Relaxed surfaces of CV2S2 (P-3m1)

Miller indices refer to the conventional cell with roughly a = 3.1 Å, c = 8.1 Å. A slab's termination, or an adsorbate's site, needn't be the most stable one. Unless it was free, the lattice is the bulk crystal's, which may come from another functional.

A (0001) slab (2 C, 4 S and 4 V atoms), relaxed in r2SCAN:
10
Lattice="3.0595 0 0 -1.5298 2.6496 0 0 0 28.5467" pbc="T T F"
S 0 1.766 7.282
V 1.53 0.883 8.841
C 0 0 9.929
V 0 1.766 11.016
S 1.53 0.883 12.576
S 0 1.766 15.971
V 1.53 0.883 17.53
C 0 0 18.618
V 0 1.766 19.706
S 1.53 0.883 21.265
